Relaxed structures from a DFT study of these cases:
- a 2-atom Pd cluster on bare monoclinic HfO2(-111)
- a single Pd adatom on bare monoclinic HfO2(-111)
- a 3-atom Pd cluster on bare monoclinic HfO2(-111)
- a 4-atom Pd cluster on bare monoclinic HfO2(-111)
- a 5-atom Pd cluster on bare monoclinic HfO2(-111)
- a 6-atom Pd cluster on bare monoclinic HfO2(-111)

They can include metastable forms and reference structures, such as a clean host or a free molecule. Learned potentials proposed many of the starting structures, and made any amorphous part.

A slab (Hf36O72Pd3), relaxed in r2SCAN+rVV10 with the first 36 atoms held:
111
Lattice="11.8704 0 0 -4.9449 11.0328 0 0 0 27.3" pbc="T T F"
O 7.924 3.174 2
O 2.319 6.852 2
O -3.286 10.529 2
O 10.59 0.416 2.448
O 4.985 4.093 2.448
O -0.62 7.771 2.448
O 4.385 0.5 2.553
O -1.22 4.177 2.553
O 5.045 7.855 2.553
O 8.164 0.628 2.949
Hf 9.442 2.306 2.904
O 2.559 4.306 2.949
Hf 3.837 5.984 2.904
O -3.046 7.983 2.949
Hf -1.768 9.662 2.904
O 1.771 1.988 3.136
O 8.036 5.665 3.136
O 2.431 9.343 3.136
Hf 3.79 2.556 3.16
Hf -1.815 6.234 3.16
Hf 4.451 9.911 3.16
Hf 6.25 0.095 3.445
Hf 0.579 0.316 3.425
Hf 0.645 3.772 3.445
Hf 6.844 3.994 3.425
Hf 6.91 7.45 3.445
Hf 1.239 7.671 3.425
O 5.826 2.098 3.943
O 0.221 5.776 3.943
O 6.486 9.454 3.943
O -0.571 2.208 4.154
O 5.695 5.886 4.154
O 0.09 9.564 4.154
O 8.513 3.06 4.492
O 2.908 6.738 4.492
O -2.697 10.416 4.492
O 3.74 2.906 5.124
O -1.864 6.573 5.126
O 4.396 10.257 5.134
O 6.64 0.177 5.501
O 1.026 3.862 5.497
O 7.3 7.537 5.494
O 0.222 0.268 5.736
O 6.492 3.941 5.74
O 0.892 7.623 5.729
Hf 5.491 2.025 6.041
Hf -0.117 5.703 6.029
Hf 6.145 9.384 6.027
O 4.216 0.429 6.177
O -1.39 4.108 6.213
O 4.874 7.783 6.167
Hf -0.289 2.25 6.299
Hf 5.977 5.92 6.272
Hf 0.377 9.601 6.272
Hf 8.537 3.511 6.504
Hf 2.939 7.221 6.495
Hf -2.673 10.909 6.497
O 9.642 1.666 6.584
O 4.049 5.348 6.602
O -1.568 9.038 6.573
Hf 2.763 3.75 6.731
Hf -2.83 7.456 6.718
Hf 8.365 0.084 6.759
O 1.749 1.848 7.041
O 8.048 5.508 7.032
O 2.422 9.193 7.057
O 7.223 1.921 7.287
O 1.621 5.605 7.271
O -3.991 9.288 7.271
O 4.461 2.838 7.627
O -1.074 6.59 7.626
O 5.171 10.213 7.648
O -0.279 2.708 8.317
O 6.062 6.487 8.263
O 0.397 10.088 8.279
O 3.261 7.235 8.613
O -2.385 10.931 8.61
O 8.848 3.572 8.655
O 8.031 0.017 8.849
O 2.417 3.685 8.832
O -3.166 7.382 8.801
Hf 7.764 5.47 9.236
O 6.395 3.851 9.328
Hf 2.014 5.69 9.319
Hf -3.589 9.366 9.325
Hf 1.372 1.792 9.363
Hf 7.605 2.021 9.409
Hf 2.075 9.168 9.352
Hf 4.42 3.226 9.596
Hf -1.105 6.964 9.587
O 0.915 7.488 9.617
Hf 5.149 10.516 9.615
O 0.227 0.087 9.654
O 5.682 1.507 9.82
Hf 5.071 7.119 9.85
Hf -1.188 3.548 9.944
O 0.115 5.181 9.852
O 6.395 8.771 9.896
Hf -0.534 10.855 9.865
O 9.566 1.463 10.201
O 3.868 5.28 10.221
O -1.726 8.978 10.217
O 3.25 1.676 10.324
O -2.288 5.469 10.259
O 3.94 9 10.322
O 0.339 2.626 10.805
O 6.555 6.113 10.795
O 0.991 9.986 10.769
Pd 7.083 4.098 11.448
Pd 8.982 2.482 11.951
Pd 8.3 4.176 13.592

A slab (Hf36O72Pd3, net moment 2 μB), relaxed in PBEsol with the first 36 atoms held:
111
Lattice="11.8704 0 0 -4.9449 11.0328 0 0 0 27.3" pbc="T T F"
O 7.924 3.174 2
O 2.319 6.852 2
O -3.286 10.529 2
O 10.59 0.416 2.448
O 4.985 4.093 2.448
O -0.62 7.771 2.448
O 4.385 0.5 2.553
O -1.22 4.177 2.553
O 5.045 7.855 2.553
O 8.164 0.628 2.949
Hf 9.442 2.306 2.904
O 2.559 4.306 2.949
Hf 3.837 5.984 2.904
O -3.046 7.983 2.949
Hf -1.768 9.662 2.904
O 1.771 1.988 3.136
O 8.036 5.665 3.136
O 2.431 9.343 3.136
Hf 3.79 2.556 3.16
Hf -1.815 6.234 3.16
Hf 4.451 9.911 3.16
Hf 6.25 0.095 3.445
Hf 0.579 0.316 3.425
Hf 0.645 3.772 3.445
Hf 6.844 3.994 3.425
Hf 6.91 7.45 3.445
Hf 1.239 7.671 3.425
O 5.826 2.098 3.943
O 0.221 5.776 3.943
O 6.486 9.454 3.943
O -0.571 2.208 4.154
O 5.695 5.886 4.154
O 0.09 9.564 4.154
O 8.513 3.06 4.492
O 2.908 6.738 4.492
O -2.697 10.416 4.492
O 3.736 2.882 5.132
O -1.871 6.573 5.132
O 4.391 10.252 5.122
O 6.633 0.189 5.495
O 1.033 3.854 5.495
O 7.292 7.517 5.498
O 0.227 0.272 5.726
O 6.502 3.945 5.726
O 0.888 7.616 5.734
Hf 5.485 2.016 6.025
Hf -0.122 5.697 6.021
Hf 6.148 9.378 6.039
O 4.216 0.429 6.213
O -1.396 4.106 6.175
O 4.88 7.776 6.222
Hf -0.287 2.241 6.273
Hf 5.982 5.915 6.276
Hf 0.382 9.604 6.288
Hf 8.537 3.545 6.494
O 4.026 5.348 6.546
Hf 2.925 7.217 6.492
Hf -2.681 10.869 6.498
O 9.646 1.687 6.595
O -1.552 9.022 6.583
Hf 8.374 0.08 6.738
Hf 2.773 3.764 6.732
Hf -2.839 7.448 6.751
O 2.416 9.196 7.041
O 1.768 1.827 7.052
O 8.023 5.522 7.077
O -3.968 9.276 7.229
O 7.222 1.93 7.281
O 1.611 5.587 7.278
O 4.538 2.915 7.637
O -1.086 6.538 7.639
O 5.125 10.24 7.602
O -0.217 2.796 8.273
O 5.953 6.268 8.311
O 0.4 10.07 8.301
O 8.831 3.578 8.623
O 3.208 7.226 8.602
O -2.365 10.931 8.644
O 8.023 0.005 8.844
O 2.437 3.672 8.825
O -3.169 7.366 8.843
O 0.132 0.144 9.311
Hf 1.479 1.766 9.278
Hf 7.61 2.022 9.327
Hf 2.004 5.664 9.325
Hf 7.681 5.482 9.356
Hf 2.026 9.135 9.35
Hf -3.568 9.364 9.393
O 6.271 8.783 9.494
Hf 4.492 3.246 9.603
Hf -1.112 6.84 9.603
Hf 5.055 10.561 9.602
O 6.518 3.819 9.741
O 0.896 7.426 9.651
O 5.703 1.498 9.826
Hf 4.999 7.13 9.841
Hf -1.202 3.439 9.851
O 0.123 5.088 9.904
Hf -0.532 10.86 9.922
O -1.528 8.846 10.126
O 9.46 1.617 10.215
O 3.868 5.284 10.233
O 3.295 1.747 10.307
O -2.33 5.327 10.32
O 3.906 8.996 10.315
O 0.279 2.427 10.795
O 6.636 6.446 10.808
O 1.016 9.982 10.79
Pd 0.209 0.287 11.493
Pd 6.905 8.694 11.567
Pd -2.491 9.832 11.769

A slab (Hf36O72Pd3, net moment 2 μB), relaxed in rev-vdW-DF2 with the first 36 atoms held:
111
Lattice="11.8704 0 0 -4.9449 11.0328 0 0 0 27.3" pbc="T T F"
O 7.924 3.174 2
O 2.319 6.852 2
O -3.286 10.529 2
O 10.59 0.416 2.448
O 4.985 4.093 2.448
O -0.62 7.771 2.448
O 4.385 0.5 2.553
O -1.22 4.177 2.553
O 5.045 7.855 2.553
O 8.164 0.628 2.949
Hf 9.442 2.306 2.904
O 2.559 4.306 2.949
Hf 3.837 5.984 2.904
O -3.046 7.983 2.949
Hf -1.768 9.662 2.904
O 1.771 1.988 3.136
O 8.036 5.665 3.136
O 2.431 9.343 3.136
Hf 3.79 2.556 3.16
Hf -1.815 6.234 3.16
Hf 4.451 9.911 3.16
Hf 6.25 0.095 3.445
Hf 0.579 0.316 3.425
Hf 0.645 3.772 3.445
Hf 6.844 3.994 3.425
Hf 6.91 7.45 3.445
Hf 1.239 7.671 3.425
O 5.826 2.098 3.943
O 0.221 5.776 3.943
O 6.486 9.454 3.943
O -0.571 2.208 4.154
O 5.695 5.886 4.154
O 0.09 9.564 4.154
O 8.513 3.06 4.492
O 2.908 6.738 4.492
O -2.697 10.416 4.492
O 3.731 2.881 5.147
O -1.875 6.576 5.147
O 4.389 10.253 5.137
O 6.636 0.189 5.509
O 1.038 3.854 5.509
O 7.298 7.52 5.513
O 0.225 0.269 5.748
O 6.497 3.942 5.747
O 0.883 7.614 5.754
Hf 5.485 2.019 6.047
Hf -0.123 5.7 6.042
Hf 6.149 9.38 6.061
O 4.212 0.428 6.24
O -1.398 4.105 6.196
O 4.879 7.776 6.242
Hf -0.287 2.242 6.297
Hf 5.981 5.915 6.301
Hf 0.381 9.604 6.314
Hf 8.534 3.539 6.514
Hf 2.923 7.211 6.513
Hf -2.684 10.862 6.521
O 9.644 1.681 6.614
O 4.023 5.343 6.563
O -1.556 9.017 6.604
Hf 8.372 0.071 6.765
Hf 2.771 3.755 6.76
Hf -2.843 7.439 6.783
O 1.767 1.822 7.086
O 8.023 5.518 7.103
O 2.417 9.193 7.068
O 7.215 1.923 7.319
O 1.603 5.582 7.315
O -3.978 9.272 7.278
O 5.132 10.234 7.646
O 4.541 2.908 7.68
O -1.085 6.529 7.683
O -0.232 2.78 8.318
O 0.393 10.059 8.345
O 5.945 6.255 8.353
O 3.215 7.221 8.636
O 8.833 3.573 8.657
O -2.366 10.926 8.692
O 2.435 3.667 8.867
O -3.175 7.357 8.891
O 3.078 11.029 8.887
Hf 1.472 1.764 9.334
O 0.133 0.138 9.398
Hf 7.607 2.014 9.378
Hf 7.679 5.474 9.409
Hf 2 5.659 9.377
Hf 2.026 9.133 9.408
Hf -3.574 9.356 9.459
O 6.271 8.773 9.567
Hf 4.486 3.241 9.661
Hf -1.117 6.833 9.661
O 0.894 7.424 9.709
Hf 5.055 10.553 9.658
O 6.515 3.809 9.802
O 5.697 1.484 9.871
Hf -1.209 3.433 9.916
Hf 4.994 7.12 9.901
O 0.121 5.081 9.956
Hf -0.539 10.855 9.98
O -1.542 8.838 10.192
O 9.452 1.611 10.289
O 3.856 5.278 10.309
O 3.285 1.744 10.383
O -2.338 5.316 10.398
O 3.901 8.988 10.393
O 0.289 2.438 10.861
O 6.632 6.42 10.871
O 1.017 9.977 10.859
Pd 0.192 0.278 11.635
Pd 6.933 8.667 11.692
Pd -2.454 9.833 11.889

A slab (Hf36O72Pd3), relaxed in PBEsol with the first 36 atoms held:
111
Lattice="11.8704 0 0 -4.9449 11.0328 0 0 0 27.3" pbc="T T F"
O 7.924 3.174 2
O 2.319 6.852 2
O -3.286 10.529 2
O 10.59 0.416 2.448
O 4.985 4.093 2.448
O -0.62 7.771 2.448
O 4.385 0.5 2.553
O -1.22 4.177 2.553
O 5.045 7.855 2.553
O 8.164 0.628 2.949
Hf 9.442 2.306 2.904
O 2.559 4.306 2.949
Hf 3.837 5.984 2.904
O -3.046 7.983 2.949
Hf -1.768 9.662 2.904
O 1.771 1.988 3.136
O 8.036 5.665 3.136
O 2.431 9.343 3.136
Hf 3.79 2.556 3.16
Hf -1.815 6.234 3.16
Hf 4.451 9.911 3.16
Hf 6.25 0.095 3.445
Hf 0.579 0.316 3.425
Hf 0.645 3.772 3.445
Hf 6.844 3.994 3.425
Hf 6.91 7.45 3.445
Hf 1.239 7.671 3.425
O 5.826 2.098 3.943
O 0.221 5.776 3.943
O 6.486 9.454 3.943
O -0.571 2.208 4.154
O 5.695 5.886 4.154
O 0.09 9.564 4.154
O 8.513 3.06 4.492
O 2.908 6.738 4.492
O -2.697 10.416 4.492
O 3.731 2.899 5.12
O -1.866 6.566 5.131
O 4.398 10.256 5.132
O 6.633 0.164 5.5
O 1.028 3.865 5.494
O 7.298 7.537 5.493
O 0.227 0.259 5.732
O 6.491 3.947 5.726
O 0.897 7.622 5.727
Hf 5.485 2.023 6.041
Hf -0.119 5.695 6.027
Hf 6.14 9.375 6.027
O 4.219 0.417 6.217
O -1.392 4.108 6.201
O 4.866 7.785 6.163
Hf -0.279 2.246 6.273
Hf 5.978 5.923 6.273
Hf 0.379 9.594 6.278
Hf 8.529 3.518 6.491
Hf 2.932 7.226 6.497
O -1.579 9.026 6.545
Hf -2.679 10.889 6.493
O 9.662 1.671 6.587
O 4.045 5.365 6.604
Hf 2.771 3.759 6.739
Hf -2.831 7.445 6.732
Hf 8.373 0.09 6.751
O 1.753 1.838 7.039
O 8.034 5.512 7.033
O 2.42 9.202 7.073
O 7.249 1.919 7.234
O 1.62 5.611 7.28
O -3.997 9.262 7.281
O 4.446 2.862 7.595
O -1.069 6.585 7.641
O 5.175 10.219 7.651
O -0.239 2.752 8.279
O 6.062 6.527 8.264
O 0.345 9.935 8.31
O 8.848 3.594 8.639
O 3.236 7.267 8.625
O -2.405 10.904 8.604
O 8.034 0.017 8.84
O 2.424 3.685 8.846
O -3.164 7.349 8.828
O 6.378 3.853 9.179
Hf 7.749 5.448 9.248
Hf 1.399 1.772 9.33
Hf 2.013 5.705 9.327
Hf -3.616 9.341 9.332
Hf 7.653 2.025 9.365
Hf 2.075 9.165 9.365
O 5.633 1.403 9.478
O 0.218 0.091 9.611
Hf 4.415 3.217 9.599
Hf -1.113 6.907 9.611
Hf 5.13 10.574 9.617
O 0.912 7.494 9.739
O 0.109 5.167 9.831
Hf -0.603 10.802 9.844
Hf -1.167 3.472 9.88
Hf 5.075 7.126 9.854
O 6.388 8.787 9.945
O 9.583 1.571 10.129
O 3.862 5.307 10.199
O -1.744 8.958 10.231
O 3.259 1.636 10.299
O -2.305 5.387 10.3
O 3.937 9.03 10.316
O 0.351 2.595 10.77
O 6.555 6.056 10.783
O 1.028 10.126 10.81
Pd 6.537 3.883 11.36
Pd 6.218 1.453 11.537
Pd 6.878 2.753 13.554

A slab (Hf36O72Pd3), relaxed in rev-vdW-DF2 with the first 36 atoms held:
111
Lattice="11.8704 0 0 -4.9449 11.0328 0 0 0 27.3" pbc="T T F"
O 7.924 3.174 2
O 2.319 6.852 2
O -3.286 10.529 2
O 10.59 0.416 2.448
O 4.985 4.093 2.448
O -0.62 7.771 2.448
O 4.385 0.5 2.553
O -1.22 4.177 2.553
O 5.045 7.855 2.553
O 8.164 0.628 2.949
Hf 9.442 2.306 2.904
O 2.559 4.306 2.949
Hf 3.837 5.984 2.904
O -3.046 7.983 2.949
Hf -1.768 9.662 2.904
O 1.771 1.988 3.136
O 8.036 5.665 3.136
O 2.431 9.343 3.136
Hf 3.79 2.556 3.16
Hf -1.815 6.234 3.16
Hf 4.451 9.911 3.16
Hf 6.25 0.095 3.445
Hf 0.579 0.316 3.425
Hf 0.645 3.772 3.445
Hf 6.844 3.994 3.425
Hf 6.91 7.45 3.445
Hf 1.239 7.671 3.425
O 5.826 2.098 3.943
O 0.221 5.776 3.943
O 6.486 9.454 3.943
O -0.571 2.208 4.154
O 5.695 5.886 4.154
O 0.09 9.564 4.154
O 8.513 3.06 4.492
O 2.908 6.738 4.492
O -2.697 10.416 4.492
O 3.729 2.902 5.135
O -1.87 6.567 5.146
O 4.395 10.26 5.147
O 6.639 0.167 5.514
O 1.033 3.867 5.508
O 7.304 7.538 5.508
O 6.488 3.946 5.748
O 0.893 7.62 5.748
O 0.223 0.258 5.753
Hf -0.118 5.698 6.048
Hf 6.14 9.38 6.049
Hf 5.486 2.025 6.061
O 4.217 0.417 6.234
O -1.395 4.108 6.223
O 4.864 7.785 6.181
Hf -0.279 2.248 6.299
Hf 5.979 5.925 6.297
Hf 0.378 9.595 6.303
Hf 8.527 3.514 6.513
Hf 2.929 7.221 6.518
Hf -2.681 10.885 6.514
O 9.659 1.667 6.611
O 4.045 5.359 6.629
O -1.58 9.021 6.566
Hf 8.37 0.081 6.78
Hf 2.769 3.75 6.767
Hf -2.833 7.437 6.761
O 1.754 1.835 7.068
O 8.032 5.509 7.066
O 2.42 9.199 7.099
O 7.238 1.914 7.277
O 1.613 5.605 7.319
O -4.004 9.258 7.32
O 4.451 2.849 7.64
O -1.066 6.577 7.685
O 5.176 10.209 7.696
O -0.247 2.743 8.325
O 6.051 6.52 8.309
O 0.34 9.933 8.353
O -2.395 10.901 8.639
O 8.851 3.59 8.677
O 3.238 7.265 8.662
O 8.031 0.012 8.887
O 2.425 3.679 8.89
O -3.163 7.346 8.872
O 6.376 3.849 9.25
Hf 7.744 5.447 9.303
Hf 1.399 1.773 9.387
Hf 7.649 2.022 9.42
Hf 2.01 5.7 9.379
Hf 2.075 9.159 9.418
Hf -3.618 9.338 9.384
O 5.635 1.401 9.567
O 0.217 0.092 9.662
Hf 4.414 3.215 9.656
Hf -1.118 6.901 9.67
Hf 5.127 10.571 9.676
O 0.909 7.49 9.798
Hf -1.174 3.465 9.944
O 0.106 5.157 9.881
Hf 5.072 7.123 9.919
Hf -0.61 10.793 9.905
O 6.387 8.784 10.005
O 9.578 1.567 10.204
O 3.857 5.301 10.276
O -1.753 8.956 10.308
O 3.255 1.631 10.378
O -2.314 5.381 10.378
O 3.93 9.023 10.395
O 0.357 2.595 10.84
O 6.567 6.069 10.849
O 1.027 10.106 10.878
Pd 6.574 3.858 11.478
Pd 6.273 1.406 11.643
Pd 7.029 2.688 13.667

A slab (Hf36O72Pd4, net moment 2 μB), relaxed in r2SCAN+rVV10 with the first 36 atoms held:
112
Lattice="11.8704 0 0 -4.9449 11.0328 0 0 0 27.3" pbc="T T F"
O 7.924 3.174 2
O 2.319 6.852 2
O -3.286 10.529 2
O 10.59 0.416 2.448
O 4.985 4.093 2.448
O -0.62 7.771 2.448
O 4.385 0.5 2.553
O -1.22 4.177 2.553
O 5.045 7.855 2.553
O 8.164 0.628 2.949
Hf 9.442 2.306 2.904
O 2.559 4.306 2.949
Hf 3.837 5.984 2.904
O -3.046 7.983 2.949
Hf -1.768 9.662 2.904
O 1.771 1.988 3.136
O 8.036 5.665 3.136
O 2.431 9.343 3.136
Hf 3.79 2.556 3.16
Hf -1.815 6.234 3.16
Hf 4.451 9.911 3.16
Hf 6.25 0.095 3.445
Hf 0.579 0.316 3.425
Hf 0.645 3.772 3.445
Hf 6.844 3.994 3.425
Hf 6.91 7.45 3.445
Hf 1.239 7.671 3.425
O 5.826 2.098 3.943
O 0.221 5.776 3.943
O 6.486 9.454 3.943
O -0.571 2.208 4.154
O 5.695 5.886 4.154
O 0.09 9.564 4.154
O 8.513 3.06 4.492
O 2.908 6.738 4.492
O -2.697 10.416 4.492
O 3.739 2.887 5.133
O -1.868 6.582 5.133
O 4.394 10.265 5.129
O 6.645 0.184 5.502
O 1.034 3.855 5.497
O 7.294 7.517 5.499
O 0.224 0.275 5.729
O 6.499 3.944 5.732
O 0.89 7.624 5.734
Hf 5.491 2.017 6.032
Hf -0.126 5.708 6.03
Hf 6.141 9.389 6.057
O 4.219 0.431 6.2
O -1.397 4.111 6.175
O 4.873 7.776 6.195
Hf -0.288 2.243 6.278
Hf 5.976 5.922 6.268
Hf 0.384 9.612 6.291
Hf 8.541 3.537 6.485
Hf 2.928 7.22 6.49
Hf -2.675 10.874 6.493
O 9.649 1.686 6.61
O 4.025 5.352 6.558
O -1.549 9.03 6.579
Hf 2.771 3.763 6.731
Hf -2.84 7.458 6.746
Hf 8.393 0.062 6.767
O 1.766 1.834 7.054
O 8.029 5.524 7.061
O 2.417 9.199 7.061
O -3.969 9.282 7.231
O 7.223 1.927 7.293
O 1.603 5.599 7.279
O 4.528 2.9 7.638
O -1.09 6.554 7.65
O 5.122 10.195 7.637
O -0.224 2.815 8.278
O 5.973 6.325 8.294
O 0.406 10.091 8.309
O 8.83 3.601 8.615
O 3.218 7.223 8.604
O -2.332 10.934 8.622
O 2.434 3.683 8.823
O -3.164 7.389 8.841
O 8.052 0.022 8.888
O 0.146 0.167 9.254
Hf 1.448 1.742 9.263
Hf 7.604 2.026 9.337
Hf 7.697 5.465 9.294
Hf 1.981 5.673 9.324
Hf 2.06 9.159 9.364
Hf -3.588 9.411 9.386
Hf 4.475 3.243 9.603
Hf -1.129 6.908 9.618
O 0.888 7.468 9.623
O 6.322 8.773 9.628
O 6.499 3.822 9.659
Hf 5.13 10.615 9.696
O 5.702 1.501 9.849
Hf -1.223 3.498 9.84
Hf 4.977 7.124 9.832
O 0.1 5.148 9.902
Hf -0.533 10.849 9.922
O 9.479 1.687 10.237
O 3.852 5.291 10.238
O -1.61 8.913 10.224
O 3.281 1.735 10.312
O -2.344 5.362 10.319
O 3.926 8.986 10.329
O 0.344 2.592 10.778
O 6.59 6.283 10.797
O 1.017 9.987 10.8
Pd 7.032 8.185 11.626
Pd -2.947 10.119 11.788
Pd 0.805 1.326 12.313
Pd 6.094 10.457 12.278

A slab (Hf36O72Pd4, net moment 2 μB), relaxed in r2SCAN+rVV10 with the first 36 atoms held:
112
Lattice="11.8704 0 0 -4.9449 11.0328 0 0 0 27.3" pbc="T T F"
O 7.924 3.174 2
O 2.319 6.852 2
O -3.286 10.529 2
O 10.59 0.416 2.448
O 4.985 4.093 2.448
O -0.62 7.771 2.448
O 4.385 0.5 2.553
O -1.22 4.177 2.553
O 5.045 7.855 2.553
O 8.164 0.628 2.949
Hf 9.442 2.306 2.904
O 2.559 4.306 2.949
Hf 3.837 5.984 2.904
O -3.046 7.983 2.949
Hf -1.768 9.662 2.904
O 1.771 1.988 3.136
O 8.036 5.665 3.136
O 2.431 9.343 3.136
Hf 3.79 2.556 3.16
Hf -1.815 6.234 3.16
Hf 4.451 9.911 3.16
Hf 6.25 0.095 3.445
Hf 0.579 0.316 3.425
Hf 0.645 3.772 3.445
Hf 6.844 3.994 3.425
Hf 6.91 7.45 3.445
Hf 1.239 7.671 3.425
O 5.826 2.098 3.943
O 0.221 5.776 3.943
O 6.486 9.454 3.943
O -0.571 2.208 4.154
O 5.695 5.886 4.154
O 0.09 9.564 4.154
O 8.513 3.06 4.492
O 2.908 6.738 4.492
O -2.697 10.416 4.492
O 3.74 2.893 5.131
O -1.868 6.583 5.136
O 4.397 10.265 5.123
O 6.635 0.187 5.498
O 1.036 3.856 5.496
O 7.299 7.523 5.499
O 0.226 0.267 5.733
O 6.5 3.948 5.731
O 0.885 7.621 5.735
Hf 5.487 2.024 6.031
Hf -0.122 5.705 6.027
Hf 6.148 9.383 6.044
O 4.214 0.431 6.206
O -1.394 4.108 6.169
O 4.875 7.778 6.187
Hf -0.287 2.242 6.277
Hf 5.98 5.923 6.273
Hf 0.378 9.607 6.289
Hf 8.542 3.549 6.496
Hf 2.931 7.222 6.493
Hf -2.676 10.87 6.5
O 9.652 1.682 6.609
O 4.03 5.356 6.567
O -1.555 9.026 6.589
Hf 8.374 0.076 6.738
Hf 2.771 3.766 6.731
Hf -2.843 7.445 6.759
O 1.776 1.831 7.043
O 2.418 9.201 7.043
O 8.029 5.528 7.07
O 7.223 1.937 7.282
O 1.607 5.6 7.279
O -3.977 9.271 7.253
O 4.531 2.907 7.637
O 5.107 10.195 7.615
O -1.093 6.54 7.653
O -0.208 2.825 8.27
O 5.98 6.357 8.291
O 0.417 10.095 8.3
O 8.853 3.581 8.617
O 3.213 7.241 8.607
O -2.342 10.929 8.647
O 8.04 0.023 8.849
O 2.436 3.686 8.822
O -3.163 7.397 8.867
O 0.146 0.159 9.212
Hf 1.457 1.754 9.263
Hf 7.619 2.031 9.326
Hf 2 5.678 9.327
Hf 7.67 5.505 9.363
Hf 2.06 9.152 9.354
Hf -3.592 9.407 9.392
Hf 4.483 3.256 9.602
Hf -1.115 6.872 9.616
O 0.891 7.457 9.641
Hf 5.111 10.613 9.6
O 6.511 3.824 9.67
O 6.306 8.818 9.65
O 5.717 1.509 9.836
Hf -1.204 3.469 9.846
O 0.12 5.119 9.91
Hf 5.018 7.144 9.852
Hf -0.507 10.88 9.91
O 9.487 1.637 10.221
O 3.865 5.293 10.23
O -1.568 8.909 10.172
O 3.295 1.746 10.298
O -2.33 5.348 10.327
O 3.926 9.024 10.325
O 0.303 2.466 10.785
O 6.591 6.37 10.785
O 1.023 9.991 10.793
Pd 6.75 9.255 11.739
Pd -2.511 9.749 11.908
Pd 0.597 0.742 12.025
Pd -4.045 10.108 13.87

A slab (Hf36O72Pd4), relaxed in r2SCAN+rVV10 with the first 36 atoms held:
112
Lattice="11.8704 0 0 -4.9449 11.0328 0 0 0 27.3" pbc="T T F"
O 7.924 3.174 2
O 2.319 6.852 2
O -3.286 10.529 2
O 10.59 0.416 2.448
O 4.985 4.093 2.448
O -0.62 7.771 2.448
O 4.385 0.5 2.553
O -1.22 4.177 2.553
O 5.045 7.855 2.553
O 8.164 0.628 2.949
Hf 9.442 2.306 2.904
O 2.559 4.306 2.949
Hf 3.837 5.984 2.904
O -3.046 7.983 2.949
Hf -1.768 9.662 2.904
O 1.771 1.988 3.136
O 8.036 5.665 3.136
O 2.431 9.343 3.136
Hf 3.79 2.556 3.16
Hf -1.815 6.234 3.16
Hf 4.451 9.911 3.16
Hf 6.25 0.095 3.445
Hf 0.579 0.316 3.425
Hf 0.645 3.772 3.445
Hf 6.844 3.994 3.425
Hf 6.91 7.45 3.445
Hf 1.239 7.671 3.425
O 5.826 2.098 3.943
O 0.221 5.776 3.943
O 6.486 9.454 3.943
O -0.571 2.208 4.154
O 5.695 5.886 4.154
O 0.09 9.564 4.154
O 8.513 3.06 4.492
O 2.908 6.738 4.492
O -2.697 10.416 4.492
O 3.733 2.897 5.132
O -1.868 6.576 5.123
O 4.397 10.243 5.132
O 6.635 0.179 5.499
O 1.032 3.849 5.5
O 7.293 7.54 5.495
O 0.231 0.265 5.729
O 6.492 3.94 5.736
O 0.881 7.622 5.732
Hf 5.478 2.029 6.027
Hf -0.098 5.7 6.042
Hf 6.139 9.374 6.032
O 4.215 0.425 6.19
O -1.382 4.102 6.209
O 4.876 7.785 6.217
Hf -0.292 2.239 6.267
Hf 5.984 5.923 6.286
Hf 0.374 9.591 6.274
Hf 8.54 3.539 6.492
Hf 2.922 7.194 6.522
Hf -2.666 10.891 6.484
O 9.635 1.667 6.561
O 4.052 5.349 6.576
O -1.57 9.031 6.589
Hf 8.368 0.079 6.734
Hf -2.843 7.427 6.727
Hf 2.763 3.798 6.758
O 8.037 5.511 7.036
O 2.42 9.186 7.047
O 1.756 1.838 7.056
O 7.218 1.925 7.281
O 1.622 5.612 7.279
O -3.989 9.284 7.279
O 4.507 2.861 7.641
O -1.133 6.548 7.609
O 5.183 10.254 7.646
O -0.289 2.647 8.299
O 6.041 6.397 8.291
O 0.407 10.083 8.29
O 8.841 3.557 8.619
O 3.256 7.259 8.649
O -2.384 10.948 8.621
O 8.037 0.005 8.819
O 2.435 3.697 8.82
O -3.181 7.362 8.834
Hf 1.436 1.764 9.258
Hf 7.612 1.994 9.327
Hf 2.078 9.109 9.315
Hf -3.598 9.37 9.32
Hf 7.658 5.454 9.352
O 0.81 7.479 9.45
Hf 2.021 5.714 9.525
Hf 4.485 3.162 9.612
Hf -1.162 6.887 9.569
Hf 5.14 10.639 9.607
O 0.234 0.142 9.656
O 6.511 3.756 9.658
O 0.036 5.126 9.675
O 6.358 8.868 9.839
O 5.699 1.431 9.856
Hf -1.212 3.491 9.851
Hf 5.107 7.208 9.904
Hf -0.514 10.773 9.896
O 4.127 5.2 10.037
O 9.485 1.61 10.235
O -1.745 8.967 10.219
O -2.343 5.342 10.333
O 3.227 1.653 10.385
O 3.926 9.179 10.398
O 0.376 2.639 10.801
O 6.62 6.289 10.801
O 0.99 9.886 10.79
Pd 2.174 3.484 11.609
Pd 3.057 7.669 11.67
Pd 4.005 5.23 12.122
Pd 1.384 5.786 12.214
